Relaxed structures from a DFT study of Ge on Ta's site at the 1/2⟨111⟩ edge dislocation in Ta (Im-3m)

They can include metastable forms and reference structures, such as a clean host or a free molecule. Learned potentials proposed many of the starting structures, and made any amorphous part.

The defect in the dipole's cell (GeTa413), relaxed in PBEsol with the first 233 atoms held:
414
Lattice="32.7401 0 0 0.522 27.8847 -2.6796 0 0 8.0389" pbc="T T T"
Ta 11.855 17.828 -1.352
Ta 6.124 22.392 -1.351
Ta 9.01 22.459 -1.354
Ta 11.891 22.471 -1.352
Ta 3.021 26.77 -1.357
Ta 6.016 26.922 -1.368
Ta 8.977 27.024 -1.365
Ta 6.289 17.736 -1.341
Ta 9.064 17.816 -1.35
Ta 11.919 27.045 -1.347
Ta 14.866 26.98 -1.337
Ta 6.184 5.792 -0.051
Ta 9.29 5.956 -0.074
Ta 5.526 10.532 -0.064
Ta 8.22 10.731 -0.057
Ta 0.45 1.016 0.001
Ta 18.372 1.148 -0.014
Ta 3.452 1.175 -0.011
Ta 6.456 1.334 -0.024
Ta 15.372 1.312 -0.002
Ta 9.433 1.44 -0.022
Ta 12.394 1.43 0
Ta 24.4 5.441 -0.013
Ta 27.278 5.415 -0.011
Ta 30.16 5.448 -0.01
Ta 0.31 5.53 -0.017
Ta 21.514 5.519 -0.007
Ta 3.221 5.647 -0.031
Ta 18.609 5.633 0.006
Ta 15.654 5.775 0.022
Ta 32.836 10.195 -0.029
Ta 2.827 10.346 -0.049
Ta 16.301 10.52 0.037
Ta 13.612 10.721 0.035
Ta 10.917 10.816 -0.008
Ta 5.425 15.317 -0.012
Ta 8.166 15.443 -0.017
Ta 13.68 15.44 -0.005
Ta 10.923 15.487 -0.01
Ta 5.278 20.05 0.007
Ta 8.097 20.133 -0.005
Ta 13.757 20.134 -0.019
Ta 10.927 20.164 -0.012
Ta 5.075 24.625 -0.025
Ta 8.014 24.724 -0.022
Ta 13.852 24.733 -0.004
Ta 10.933 24.766 -0.014
Ta 12.561 5.95 0.053
Ta 7.46 8.271 1.176
Ta 10.058 8.4 1.231
Ta 26.304 3.124 1.326
Ta 29.222 3.143 1.336
Ta 23.382 3.18 1.318
Ta 32.152 3.226 1.341
Ta 20.44 3.291 1.316
Ta 2.375 3.358 1.334
Ta 17.459 3.445 1.331
Ta 5.379 3.523 1.317
Ta 14.437 3.62 1.349
Ta 8.407 3.675 1.308
Ta 11.422 3.705 1.332
Ta 26.337 7.727 1.329
Ta 29.168 7.74 1.324
Ta 23.509 7.775 1.338
Ta 31.992 7.807 1.313
Ta 2.052 7.918 1.29
Ta 4.8 8.064 1.252
Ta 4.556 12.866 1.307
Ta 7.261 13.045 1.297
Ta 10 13.134 1.318
Ta 7.211 17.77 1.335
Ta 9.994 17.827 1.328
Ta 12.784 17.816 1.326
Ta 4.193 22.325 1.336
Ta 7.087 22.419 1.327
Ta 9.971 22.469 1.326
Ta 12.85 22.462 1.329
Ta 4.022 26.824 1.318
Ta 15.854 26.941 1.343
Ta 7.006 26.964 1.311
Ta 9.959 27.041 1.319
Ta 12.899 27.032 1.338
Ta 20.7 7.869 1.353
Ta 17.931 8 1.388
Ta 15.235 8.176 1.435
Ta 15.479 12.982 1.357
Ta 12.756 13.113 1.352
Ta 4.455 17.65 1.35
Ta 12.629 8.385 1.503
Ta 4.202 5.692 2.644
Ta 7.202 5.856 2.614
Ta 10.363 5.958 2.646
Ta 1.011 10.242 2.645
Ta 3.728 10.404 2.624
Ta 6.424 10.602 2.617
Ta 9.121 10.777 2.63
Ta 1.449 1.067 2.677
Ta 4.454 1.229 2.664
Ta 16.371 1.258 2.674
Ta 7.45 1.376 2.654
Ta 13.385 1.398 2.68
Ta 10.42 1.453 2.664
Ta 25.359 5.426 2.667
Ta 28.238 5.42 2.67
Ta 22.477 5.488 2.669
Ta 31.122 5.47 2.668
Ta 1.277 5.566 2.659
Ta 19.581 5.592 2.681
Ta 16.645 5.724 2.694
Ta 13.601 5.907 2.734
Ta 17.199 10.456 2.713
Ta 14.51 10.66 2.716
Ta 11.815 10.803 2.696
Ta 3.613 15.205 2.676
Ta 6.336 15.366 2.664
Ta 14.595 15.405 2.675
Ta 9.084 15.467 2.664
Ta 11.843 15.481 2.672
Ta 6.216 20.083 2.682
Ta 9.04 20.15 2.671
Ta 11.871 20.161 2.666
Ta 3.096 24.533 2.661
Ta 6.058 24.664 2.655
Ta 8.988 24.746 2.66
Ta 14.828 24.707 2.678
Ta 11.906 24.763 2.67
Ta 8.321 8.349 3.827
Ta 5.696 8.124 3.917
Ta 27.276 3.122 4.009
Ta 21.424 3.248 3.995
Ta 24.357 3.154 4
Ta 30.196 3.165 4.017
Ta 0.395 3.265 4.02
Ta 3.371 3.411 4.008
Ta 18.457 3.39 4.005
Ta 6.389 3.582 3.99
Ta 15.448 3.561 4.022
Ta 9.412 3.696 3.997
Ta 12.428 3.689 4.02
Ta 27.281 7.724 4.008
Ta 0.189 7.84 3.988
Ta 21.633 7.833 4.026
Ta 24.45 7.754 4.015
Ta 30.111 7.757 4.001
Ta 2.975 7.963 3.957
Ta 10.906 8.393 4.021
Ta 2.755 12.745 3.994
Ta 5.456 12.93 3.983
Ta 8.17 13.087 3.979
Ta 10.92 13.139 4.009
Ta 13.668 13.081 4.038
Ta 5.37 17.695 4.024
Ta 8.136 17.797 4.011
Ta 10.925 17.831 4.008
Ta 13.711 17.797 4.004
Ta 5.159 22.36 4.012
Ta 8.049 22.442 4.005
Ta 13.809 22.446 4.009
Ta 10.931 22.473 4.006
Ta 2.019 26.716 4.007
Ta 5.021 26.875 3.994
Ta 16.845 26.896 4.022
Ta 7.993 26.998 3.992
Ta 10.939 27.048 4.005
Ta 13.882 27.01 4.021
Ta 18.849 7.953 4.055
Ta 16.126 8.109 4.093
Ta 13.497 8.335 4.184
Ta 17.372 1.202 5.349
Ta 5.456 1.284 5.339
Ta 8.444 1.413 5.335
Ta 26.318 5.417 5.347
Ta 29.198 5.43 5.35
Ta 23.439 5.462 5.347
Ta 32.085 5.498 5.346
Ta 2.246 5.605 5.333
Ta 5.189 5.74 5.317
Ta 8.249 5.922 5.276
Ta 1.921 10.292 5.318
Ta 4.627 10.466 5.299
Ta 7.32 10.672 5.3
Ta 10.018 10.806 5.327
Ta 7.25 15.409 5.342
Ta 10.004 15.482 5.346
Ta 12.814 20.15 5.343
Ta 9.983 20.16 5.349
Ta 4.088 24.581 5.337
Ta 7.038 24.697 5.336
Ta 9.961 24.76 5.342
Ta 32.195 0.968 5.363
Ta 2.45 1.121 5.352
Ta 11.407 1.449 5.353
Ta 14.378 1.357 5.36
Ta 20.549 5.554 5.356
Ta 17.63 5.677 5.368
Ta 14.644 5.837 5.394
Ta 11.507 5.959 5.377
Ta 18.097 10.394 5.388
Ta 15.404 10.589 5.397
Ta 12.712 10.77 5.39
Ta 4.518 15.263 5.351
Ta 12.762 15.465 5.354
Ta 4.345 20.013 5.374
Ta 7.156 20.11 5.358
Ta 12.879 24.753 5.352
Ta 9.189 8.391 6.52
Ta 3.892 8.011 6.624
Ta 6.586 8.191 6.572
Ta 25.331 3.135 6.682
Ta 28.249 3.129 6.692
Ta 22.405 3.211 6.675
Ta 31.172 3.193 6.699
Ta 1.382 3.31 6.697
Ta 19.451 3.338 6.679
Ta 4.373 3.466 6.682
Ta 16.456 3.501 6.696
Ta 7.401 3.637 6.664
Ta 10.419 3.708 6.684
Ta 13.432 3.663 6.708
Ta 25.393 7.737 6.691
Ta 28.225 7.728 6.686
Ta 22.569 7.802 6.701
Ta 31.052 7.78 6.677
Ta 1.123 7.877 6.66
Ta 19.771 7.909 6.722
Ta 3.656 12.804 6.67
Ta 6.357 12.991 6.659
Ta 14.575 13.037 6.719
Ta 9.083 13.117 6.666
Ta 11.839 13.132 6.7
Ta 17.023 8.051 6.76
Ta 14.357 8.252 6.83
Ta 11.758 8.401 6.805
Ta 25.485 17.114 -1.382
Ta 22.808 17.298 -1.391
Ta 20.107 17.488 -1.385
Ta 17.389 17.648 -1.371
Ta 14.635 17.769 -1.358
Ta 26.735 21.909 -1.378
Ta 23.594 22.024 -1.382
Ta 20.584 22.205 -1.364
Ta 17.658 22.335 -1.354
Ta 14.77 22.426 -1.351
Ta 26.799 26.422 -1.354
Ta 23.839 26.51 -1.369
Ta 20.85 26.679 -1.358
Ta 28.163 17.114 -1.313
Ta 30.866 17.241 -1.303
Ta 0.827 17.43 -1.308
Ta 3.541 17.599 -1.324
Ta 30.009 21.983 -1.303
Ta 33.038 22.152 -1.332
Ta 3.228 22.284 -1.341
Ta 29.768 26.482 -1.341
Ta 32.76 26.613 -1.348
Ta 17.847 26.844 -1.34
Ta 24.664 19.523 -0.188
Ta 22.065 19.772 -0.089
Ta 19.349 19.931 -0.051
Ta 27.266 0.836 -0.007
Ta 24.328 0.87 -0.025
Ta 30.214 0.892 0.002
Ta 21.371 0.984 -0.03
Ta 24.497 10.091 -0.004
Ta 27.284 10.059 -0.01
Ta 30.071 10.097 -0.014
Ta 21.731 10.191 0.005
Ta 19 10.336 0.022
Ta 27.294 14.737 -0.013
Ta 24.543 14.818 -0.023
Ta 30.029 14.818 0.022
Ta 21.823 14.96 -0.034
Ta 32.741 14.971 0.011
Ta 2.707 15.15 0
Ta 19.128 15.145 -0.019
Ta 16.417 15.311 -0.01
Ta 2.487 19.924 0.03
Ta 16.57 20.053 -0.03
Ta 25.786 24.162 -0.013
Ta 28.819 24.197 -0.01
Ta 22.776 24.307 -0.024
Ta 31.846 24.323 -0.005
Ta 2.107 24.484 -0.016
Ta 19.766 24.492 -0.004
Ta 16.79 24.64 0.003
Ta 27.232 19.514 0.073
Ta 32.495 19.774 0.058
Ta 29.834 19.571 0.151
Ta 26.364 12.408 1.332
Ta 29.123 12.431 1.338
Ta 23.612 12.485 1.326
Ta 31.869 12.532 1.333
Ta 20.884 12.626 1.335
Ta 1.851 12.69 1.319
Ta 18.179 12.797 1.346
Ta 26.378 17.086 1.314
Ta 23.687 17.235 1.3
Ta 21.009 17.429 1.296
Ta 18.296 17.595 1.303
Ta 15.554 17.734 1.317
Ta 24.655 21.902 1.272
Ta 28.036 21.953 1.324
Ta 1.28 22.199 1.345
Ta 21.566 22.151 1.309
Ta 18.626 22.297 1.32
Ta 15.73 22.401 1.326
Ta 27.785 26.424 1.339
Ta 24.833 26.463 1.316
Ta 30.763 26.522 1.34
Ta 21.853 26.613 1.318
Ta 1.023 26.666 1.33
Ta 18.847 26.789 1.336
Ta 29.059 17.154 1.377
Ta 31.765 17.307 1.374
Ta 1.728 17.492 1.368
Ta 31.067 22.053 1.359
Ge 25.487 19.403 2.514
Ta 22.733 14.915 2.647
Ta 22.941 19.716 2.55
Ta 20.241 19.884 2.623
Ta 17.501 20.017 2.646
Ta 23.803 24.218 2.633
Ta 25.31 0.846 2.66
Ta 28.246 0.845 2.678
Ta 22.361 0.937 2.65
Ta 31.203 0.928 2.683
Ta 19.375 1.092 2.661
Ta 25.424 10.073 2.672
Ta 28.214 10.064 2.67
Ta 30.996 10.126 2.661
Ta 22.651 10.152 2.681
Ta 19.906 10.286 2.695
Ta 25.456 14.773 2.656
Ta 28.203 14.768 2.68
Ta 30.935 14.862 2.699
Ta 0.902 15.033 2.686
Ta 20.03 15.086 2.656
Ta 17.323 15.258 2.667
Ta 0.642 19.829 2.727
Ta 3.408 19.969 2.702
Ta 14.698 20.112 2.658
Ta 26.806 24.138 2.68
Ta 29.82 24.221 2.682
Ta 20.765 24.429 2.669
Ta 32.846 24.377 2.673
Ta 17.774 24.595 2.682
Ta 28.047 19.525 2.797
Ta 30.703 19.651 2.783
Ta 25.716 21.868 3.932
Ta 24.529 12.449 4.003
Ta 27.286 12.405 4.012
Ta 30.042 12.455 4.016
Ta 21.792 12.576 4.009
Ta 32.781 12.58 4.008
Ta 19.081 12.738 4.022
Ta 16.381 12.921 4.033
Ta 27.3 17.072 4.018
Ta 24.586 17.164 3.98
Ta 29.976 17.189 4.048
Ta 21.899 17.374 3.969
Ta 2.635 17.546 4.04
Ta 19.201 17.542 3.981
Ta 16.472 17.694 3.993
Ta 22.561 22.092 3.973
Ta 32.044 22.105 4.039
Ta 2.257 22.24 4.023
Ta 19.593 22.252 4
Ta 16.693 22.371 4.007
Ta 25.816 26.436 3.997
Ta 28.769 26.445 4.022
Ta 22.854 26.552 3.993
Ta 31.752 26.559 4.016
Ta 19.848 26.732 4.009
Ta 32.668 17.365 4.052
Ta 28.95 21.932 4.057
Ta 26.436 19.464 5.247
Ta 23.844 19.64 5.163
Ta 26.287 0.834 5.345
Ta 23.346 0.896 5.332
Ta 20.376 1.033 5.335
Ta 26.354 10.06 5.35
Ta 29.143 10.076 5.348
Ta 31.917 10.158 5.336
Ta 23.629 14.835 5.337
Ta 26.367 14.762 5.348
Ta 20.927 15.026 5.331
Ta 18.227 15.201 5.343
Ta 21.177 19.831 5.28
Ta 18.429 19.977 5.323
Ta 15.635 20.085 5.335
Ta 24.798 24.193 5.329
Ta 27.791 24.164 5.349
Ta 1.11 24.428 5.348
Ta 21.777 24.369 5.345
Ta 29.229 0.866 5.36
Ta 23.572 10.12 5.358
Ta 20.816 10.235 5.369
Ta 29.122 14.786 5.378
Ta 31.841 14.912 5.375
Ta 1.804 15.09 5.363
Ta 15.507 15.361 5.352
Ta 31.608 19.709 5.44
Ta 1.569 19.877 5.397
Ta 30.824 24.261 5.362
Ta 18.768 24.545 5.358
Ta 15.807 24.677 5.361
Ta 29 19.511 5.499
Ta 25.445 12.427 6.687
Ta 28.206 12.408 6.694
Ta 22.7 12.523 6.687
Ta 30.956 12.492 6.694
Ta 0.946 12.633 6.684
Ta 19.981 12.682 6.698
Ta 17.279 12.857 6.708

The defect in the dipole's cell (GeTa413), relaxed in PBEsol with the first 236 atoms held:
414
Lattice="32.7401 0 0 0.522 27.8847 -2.6796 0 0 8.0389" pbc="T T T"
Ta 17.391 17.65 -1.373
Ta 11.855 17.828 -1.352
Ta 14.636 17.769 -1.359
Ta 14.77 22.425 -1.352
Ta 9.01 22.459 -1.354
Ta 11.891 22.471 -1.352
Ta 6.016 26.922 -1.368
Ta 8.977 27.024 -1.365
Ta 6.289 17.736 -1.341
Ta 9.064 17.816 -1.35
Ta 17.841 26.846 -1.341
Ta 11.919 27.045 -1.347
Ta 14.866 26.98 -1.337
Ta 6.184 5.792 -0.051
Ta 9.29 5.956 -0.074
Ta 5.526 10.532 -0.064
Ta 8.22 10.731 -0.057
Ta 18.372 1.148 -0.014
Ta 6.456 1.334 -0.024
Ta 15.372 1.312 -0.002
Ta 9.433 1.44 -0.022
Ta 12.394 1.43 0
Ta 24.4 5.441 -0.013
Ta 27.278 5.415 -0.011
Ta 30.16 5.448 -0.01
Ta 0.31 5.53 -0.017
Ta 21.514 5.519 -0.007
Ta 3.221 5.647 -0.031
Ta 18.609 5.633 0.006
Ta 15.654 5.775 0.022
Ta 24.496 10.09 -0.008
Ta 27.282 10.057 -0.012
Ta 30.071 10.093 -0.016
Ta 21.73 10.191 0.004
Ta 32.836 10.195 -0.029
Ta 2.827 10.346 -0.049
Ta 18.999 10.337 0.022
Ta 16.301 10.52 0.037
Ta 13.612 10.721 0.035
Ta 10.917 10.816 -0.008
Ta 19.126 15.146 -0.025
Ta 5.425 15.317 -0.012
Ta 16.416 15.313 -0.011
Ta 8.166 15.443 -0.017
Ta 13.68 15.44 -0.005
Ta 10.923 15.487 -0.01
Ta 8.097 20.133 -0.005
Ta 13.757 20.134 -0.019
Ta 16.574 20.053 -0.031
Ta 10.927 20.164 -0.012
Ta 16.786 24.638 0.001
Ta 8.014 24.724 -0.022
Ta 13.852 24.733 -0.004
Ta 10.933 24.766 -0.014
Ta 12.561 5.95 0.053
Ta 7.46 8.271 1.176
Ta 10.058 8.4 1.231
Ta 20.44 3.291 1.316
Ta 2.375 3.358 1.334
Ta 17.459 3.445 1.331
Ta 5.379 3.523 1.317
Ta 14.437 3.62 1.349
Ta 8.407 3.675 1.308
Ta 11.422 3.705 1.332
Ta 26.337 7.727 1.329
Ta 29.168 7.74 1.324
Ta 23.509 7.775 1.338
Ta 31.992 7.807 1.313
Ta 2.052 7.918 1.29
Ta 4.8 8.064 1.252
Ta 20.884 12.626 1.33
Ta 18.179 12.797 1.345
Ta 4.556 12.866 1.307
Ta 7.261 13.045 1.297
Ta 10 13.134 1.318
Ta 15.557 17.735 1.316
Ta 7.211 17.77 1.335
Ta 9.994 17.827 1.328
Ta 12.784 17.816 1.326
Ta 7.087 22.419 1.327
Ta 15.732 22.398 1.326
Ta 9.971 22.469 1.326
Ta 12.85 22.462 1.329
Ta 15.854 26.941 1.343
Ta 7.006 26.964 1.311
Ta 9.959 27.041 1.319
Ta 12.899 27.032 1.338
Ta 20.7 7.869 1.353
Ta 17.931 8 1.388
Ta 15.235 8.176 1.435
Ta 15.479 12.982 1.357
Ta 12.756 13.113 1.352
Ta 12.629 8.385 1.503
Ta 4.202 5.692 2.644
Ta 7.202 5.856 2.614
Ta 10.363 5.958 2.646
Ta 1.011 10.242 2.645
Ta 3.728 10.404 2.624
Ta 6.424 10.602 2.617
Ta 9.121 10.777 2.63
Ta 4.454 1.229 2.664
Ta 16.371 1.258 2.674
Ta 7.45 1.376 2.654
Ta 13.385 1.398 2.68
Ta 10.42 1.453 2.664
Ta 25.359 5.426 2.667
Ta 28.238 5.42 2.67
Ta 22.477 5.488 2.669
Ta 31.122 5.47 2.668
Ta 1.277 5.566 2.659
Ta 19.581 5.592 2.681
Ta 16.645 5.724 2.694
Ta 13.601 5.907 2.734
Ta 25.423 10.071 2.669
Ta 28.213 10.061 2.667
Ta 30.996 10.12 2.661
Ta 22.649 10.151 2.679
Ta 19.905 10.285 2.695
Ta 17.199 10.456 2.713
Ta 14.51 10.66 2.716
Ta 11.815 10.803 2.696
Ta 17.322 15.259 2.665
Ta 6.336 15.366 2.664
Ta 14.595 15.405 2.675
Ta 9.084 15.467 2.664
Ta 11.843 15.481 2.672
Ta 9.04 20.15 2.671
Ta 14.699 20.112 2.657
Ta 11.871 20.161 2.666
Ta 8.988 24.746 2.66
Ta 14.828 24.707 2.678
Ta 11.906 24.763 2.67
Ta 8.321 8.349 3.827
Ta 5.696 8.124 3.917
Ta 3.371 3.411 4.008
Ta 18.457 3.39 4.005
Ta 6.389 3.582 3.99
Ta 15.448 3.561 4.022
Ta 9.412 3.696 3.997
Ta 12.428 3.689 4.02
Ta 27.281 7.724 4.008
Ta 0.189 7.84 3.988
Ta 21.633 7.833 4.026
Ta 24.45 7.754 4.015
Ta 30.111 7.757 4.001
Ta 2.975 7.963 3.957
Ta 10.906 8.393 4.021
Ta 21.789 12.573 4.006
Ta 2.755 12.745 3.994
Ta 19.079 12.739 4.021
Ta 5.456 12.93 3.983
Ta 16.379 12.921 4.033
Ta 8.17 13.087 3.979
Ta 10.92 13.139 4.009
Ta 13.668 13.081 4.038
Ta 16.476 17.695 3.991
Ta 8.136 17.797 4.011
Ta 10.925 17.831 4.008
Ta 13.711 17.797 4.004
Ta 8.049 22.442 4.005
Ta 13.809 22.446 4.009
Ta 16.695 22.367 4.003
Ta 10.931 22.473 4.006
Ta 16.845 26.896 4.022
Ta 7.993 26.998 3.992
Ta 10.939 27.048 4.005
Ta 13.882 27.01 4.021
Ta 18.849 7.953 4.055
Ta 16.126 8.109 4.093
Ta 13.497 8.335 4.184
Ta 17.372 1.202 5.349
Ta 5.456 1.284 5.339
Ta 8.444 1.413 5.335
Ta 26.318 5.417 5.347
Ta 29.198 5.43 5.35
Ta 23.439 5.462 5.347
Ta 32.085 5.498 5.346
Ta 2.246 5.605 5.333
Ta 5.189 5.74 5.317
Ta 8.249 5.922 5.276
Ta 26.352 10.06 5.348
Ta 29.143 10.073 5.346
Ta 31.918 10.155 5.336
Ta 1.921 10.292 5.318
Ta 4.627 10.466 5.299
Ta 7.32 10.672 5.3
Ta 10.018 10.806 5.327
Ta 18.225 15.203 5.339
Ta 7.25 15.409 5.342
Ta 10.004 15.482 5.346
Ta 12.814 20.15 5.343
Ta 15.638 20.085 5.333
Ta 9.983 20.16 5.349
Ta 7.038 24.697 5.336
Ta 9.961 24.76 5.342
Ta 11.407 1.449 5.353
Ta 14.378 1.357 5.36
Ta 20.549 5.554 5.356
Ta 17.63 5.677 5.368
Ta 14.644 5.837 5.394
Ta 11.507 5.959 5.377
Ta 23.571 10.117 5.355
Ta 20.815 10.236 5.369
Ta 18.097 10.394 5.388
Ta 15.404 10.589 5.397
Ta 12.712 10.77 5.39
Ta 15.508 15.362 5.352
Ta 12.762 15.465 5.354
Ta 7.156 20.11 5.358
Ta 15.805 24.675 5.359
Ta 12.879 24.753 5.352
Ta 9.189 8.391 6.52
Ta 3.892 8.011 6.624
Ta 6.586 8.191 6.572
Ta 19.451 3.338 6.679
Ta 4.373 3.466 6.682
Ta 16.456 3.501 6.696
Ta 7.401 3.637 6.664
Ta 10.419 3.708 6.684
Ta 13.432 3.663 6.708
Ta 25.393 7.737 6.691
Ta 28.225 7.728 6.686
Ta 22.569 7.802 6.701
Ta 31.052 7.78 6.677
Ta 1.123 7.877 6.66
Ta 19.771 7.909 6.722
Ta 19.98 12.682 6.695
Ta 3.656 12.804 6.67
Ta 17.279 12.858 6.708
Ta 6.357 12.991 6.659
Ta 14.575 13.037 6.719
Ta 9.083 13.117 6.666
Ta 11.839 13.132 6.7
Ta 17.023 8.051 6.76
Ta 14.357 8.252 6.83
Ta 11.758 8.401 6.805
Ta 25.495 17.127 -1.386
Ta 22.802 17.288 -1.389
Ta 20.107 17.486 -1.388
Ta 23.554 22.036 -1.383
Ta 26.683 21.971 -1.363
Ta 20.571 22.209 -1.365
Ta 17.656 22.332 -1.359
Ta 6.126 22.392 -1.351
Ta 26.809 26.43 -1.367
Ta 23.827 26.525 -1.368
Ta 29.781 26.491 -1.375
Ta 32.761 26.606 -1.356
Ta 20.836 26.686 -1.352
Ta 3.024 26.773 -1.362
Ta 28.179 17.137 -1.323
Ta 30.878 17.221 -1.306
Ta 0.839 17.415 -1.305
Ta 3.547 17.593 -1.324
Ta 30.002 21.973 -1.284
Ta 33.048 22.143 -1.33
Ta 3.236 22.284 -1.344
Ta 24.715 19.535 -0.164
Ta 22.08 19.772 -0.08
Ta 19.358 19.929 -0.053
Ta 28.815 24.237 -0.057
Ta 27.268 0.829 -0.019
Ta 24.334 0.868 -0.03
Ta 30.213 0.892 -0.009
Ta 0.448 1.016 -0.007
Ta 21.371 0.986 -0.026
Ta 3.452 1.177 -0.013
Ta 24.546 14.806 -0.035
Ta 27.287 14.775 -0.01
Ta 30.027 14.819 0.017
Ta 21.831 14.961 -0.033
Ta 32.743 14.955 0.014
Ta 2.709 15.143 0
Ta 27.306 19.597 -0.003
Ta 2.504 19.92 0.032
Ta 5.284 20.047 0.006
Ta 25.763 24.205 -0.022
Ta 22.752 24.316 -0.016
Ta 31.837 24.304 -0.022
Ta 2.109 24.483 -0.023
Ta 19.749 24.498 -0.006
Ta 5.077 24.627 -0.026
Ta 32.532 19.75 0.07
Ta 29.919 19.548 0.175
Ge 28.179 21.969 1.227
Ta 26.304 3.122 1.326
Ta 29.22 3.141 1.332
Ta 23.385 3.176 1.317
Ta 32.151 3.227 1.337
Ta 26.367 12.416 1.326
Ta 29.119 12.433 1.332
Ta 23.615 12.481 1.323
Ta 31.864 12.525 1.331
Ta 1.849 12.686 1.32
Ta 26.396 17.128 1.302
Ta 23.696 17.215 1.294
Ta 21.003 17.423 1.287
Ta 4.457 17.644 1.35
Ta 18.3 17.598 1.303
Ta 24.532 21.957 1.284
Ta 1.309 22.192 1.346
Ta 21.537 22.156 1.309
Ta 4.201 22.324 1.335
Ta 18.621 22.294 1.318
Ta 27.785 26.404 1.325
Ta 24.837 26.464 1.32
Ta 30.752 26.493 1.321
Ta 21.845 26.622 1.322
Ta 1.015 26.658 1.322
Ta 4.022 26.825 1.315
Ta 18.84 26.793 1.336
Ta 29.08 17.165 1.376
Ta 31.776 17.279 1.374
Ta 1.74 17.478 1.372
Ta 31.118 22.007 1.371
Ta 25.531 19.467 2.533
Ta 25.459 14.786 2.649
Ta 22.732 14.897 2.644
Ta 22.951 19.702 2.58
Ta 20.265 19.88 2.617
Ta 17.503 20.014 2.644
Ta 26.799 24.119 2.644
Ta 29.822 24.196 2.647
Ta 25.312 0.846 2.655
Ta 28.251 0.844 2.667
Ta 22.358 0.942 2.652
Ta 31.203 0.922 2.677
Ta 1.447 1.067 2.673
Ta 19.372 1.095 2.661
Ta 28.202 14.785 2.679
Ta 30.935 14.85 2.699
Ta 0.903 15.02 2.688
Ta 20.028 15.085 2.652
Ta 3.611 15.202 2.675
Ta 28.122 19.634 2.727
Ta 0.675 19.821 2.735
Ta 3.418 19.964 2.705
Ta 6.217 20.082 2.682
Ta 23.779 24.246 2.659
Ta 20.746 24.443 2.671
Ta 32.836 24.356 2.663
Ta 3.099 24.535 2.657
Ta 17.768 24.596 2.68
Ta 6.06 24.664 2.654
Ta 30.752 19.588 2.839
Ta 24.36 3.147 3.999
Ta 27.275 3.118 4.005
Ta 21.427 3.245 3.995
Ta 30.192 3.16 4.014
Ta 0.391 3.262 4.018
Ta 24.53 12.448 4.002
Ta 27.285 12.414 4.007
Ta 30.036 12.454 4.014
Ta 32.776 12.573 4.008
Ta 27.293 17.128 4.007
Ta 24.597 17.161 3.975
Ta 21.901 17.356 3.97
Ta 2.64 17.538 4.045
Ta 19.205 17.543 3.976
Ta 5.371 17.692 4.023
Ta 25.539 21.932 3.995
Ta 22.524 22.104 3.987
Ta 32.051 22.077 4.041
Ta 2.26 22.242 4.023
Ta 19.591 22.252 3.997
Ta 5.165 22.36 4.012
Ta 25.818 26.441 3.992
Ta 28.773 26.424 3.994
Ta 22.841 26.566 3.995
Ta 31.758 26.551 4.008
Ta 2.022 26.717 4
Ta 19.837 26.739 4.012
Ta 5.021 26.876 3.992
Ta 29.978 17.171 4.056
Ta 32.674 17.35 4.06
Ta 28.974 21.961 4.054
Ta 26.445 19.53 5.25
Ta 23.832 19.624 5.225
Ta 26.291 0.83 5.337
Ta 23.349 0.896 5.329
Ta 29.229 0.852 5.348
Ta 20.373 1.037 5.336
Ta 2.449 1.121 5.35
Ta 23.637 14.846 5.321
Ta 26.372 14.775 5.339
Ta 20.929 15.024 5.33
Ta 21.172 19.827 5.291
Ta 18.432 19.973 5.316
Ta 24.772 24.217 5.337
Ta 27.788 24.157 5.322
Ta 30.814 24.243 5.34
Ta 1.105 24.424 5.34
Ta 21.743 24.386 5.348
Ta 4.093 24.583 5.334
Ta 32.191 0.962 5.354
Ta 29.113 14.8 5.369
Ta 31.84 14.896 5.38
Ta 1.805 15.084 5.362
Ta 4.518 15.259 5.351
Ta 1.584 19.871 5.403
Ta 4.35 20.008 5.373
Ta 18.755 24.549 5.357
Ta 29.01 19.538 5.501
Ta 31.624 19.696 5.467
Ta 25.331 3.13 6.682
Ta 28.246 3.123 6.687
Ta 22.406 3.209 6.675
Ta 31.17 3.19 6.694
Ta 1.382 3.311 6.696
Ta 25.448 12.426 6.683
Ta 28.202 12.42 6.69
Ta 22.701 12.523 6.684
Ta 30.951 12.484 6.693
Ta 0.944 12.628 6.683
